Relaxed structures: P63/mmc Hf(10-10) on Pnma NiSi(011)

2 cells of Hf(10-10) on 1 of NiSi(011), with [0001] along [100]; the film is strained by +1.9% and +1.7% in the plane and −0.8% along its normal. The learned potential PET-MAD placed the film on the substrate, for up to three pairs of terminations. DFT then relaxed up to 6 Å on each side of the interface, with the rest of the substrate held and the rest of the film rigid, and the same atoms of each slab alone.

The interface (Hf20Ni20Si20), relaxed in r2SCAN+rVV10:
60
Lattice="5.109 0 0 0 6.486 0 0 0 40.32" pbc="T T F"
Si 0.875 1.439 7.203
Si 1.681 4.678 7.195
Ni 2.554 0.145 7.927
Ni 5.108 3.39 7.926
Ni 2.486 2.756 8.172
Ni 0.07 5.998 8.166
Si 4.177 1.446 8.848
Si 3.487 4.692 8.846
Si 0.937 2.918 9.911
Si 1.618 6.159 9.91
Ni 2.607 1.607 10.644
Ni 5.057 4.851 10.644
Ni 0.027 1.036 10.971
Ni 2.529 4.28 10.974
Si 4.188 2.966 11.755
Si 3.477 6.21 11.754
Si 1.64 1.331 12.697
Si 0.914 4.574 12.697
Ni 5.068 0.033 13.473
Ni 2.595 3.276 13.473
Ni 0.041 2.69 13.823
Ni 2.513 5.933 13.823
Si 3.469 1.392 14.599
Si 4.195 4.635 14.599
Si 1.65 3.017 15.568
Si 0.905 6.26 15.568
Ni 5.073 1.716 16.349
Ni 2.59 4.959 16.349
Ni 2.512 1.126 16.664
Ni 0.043 4.369 16.664
Si 3.487 3.069 17.469
Si 4.177 6.312 17.469
Si 0.932 1.412 18.447
Si 1.622 4.655 18.447
Ni 2.572 0.065 19.267
Ni 5.092 3.308 19.267
Ni 2.498 2.802 19.508
Ni 0.057 6.045 19.508
Si 4.063 1.428 20.267
Si 3.601 4.671 20.267
Hf 1.344 1.364 21.436
Hf 1.211 4.607 21.436
Hf 3.812 3.012 22.4
Hf 3.852 6.255 22.4
Hf 1.265 2.986 24.188
Hf 1.289 6.229 24.187
Hf 3.829 1.37 25.093
Hf 3.832 4.613 25.093
Hf 1.278 1.368 26.933
Hf 1.278 4.611 26.933
Hf 3.832 2.991 27.817
Hf 3.832 6.234 27.817
Hf 1.272 2.99 29.667
Hf 1.272 6.233 29.667
Hf 3.83 1.368 30.557
Hf 3.83 4.611 30.557
Hf 1.277 1.365 32.345
Hf 1.277 4.608 32.345
Hf 3.83 2.986 33.176
Hf 3.83 6.229 33.176

The strained slab of P63/mmc Hf(10-10) alone (Hf20), relaxed in r2SCAN+rVV10:
20
Lattice="5.109 0 0 0 6.486 0 0 0 25.6" pbc="T T F"
Hf 1.273 1.358 7
Hf 1.275 4.591 7.001
Hf 3.83 2.977 7.83
Hf 3.834 6.221 7.832
Hf 1.274 2.976 9.621
Hf 1.277 6.22 9.619
Hf 3.83 1.357 10.508
Hf 3.831 4.601 10.506
Hf 1.28 1.352 12.358
Hf 1.28 4.595 12.358
Hf 3.834 2.975 13.241
Hf 3.834 6.218 13.241
Hf 1.274 2.974 15.091
Hf 1.274 6.217 15.091
Hf 3.832 1.352 15.981
Hf 3.832 4.595 15.981
Hf 1.279 1.349 17.769
Hf 1.279 4.592 17.769
Hf 3.832 2.97 18.6
Hf 3.832 6.213 18.6
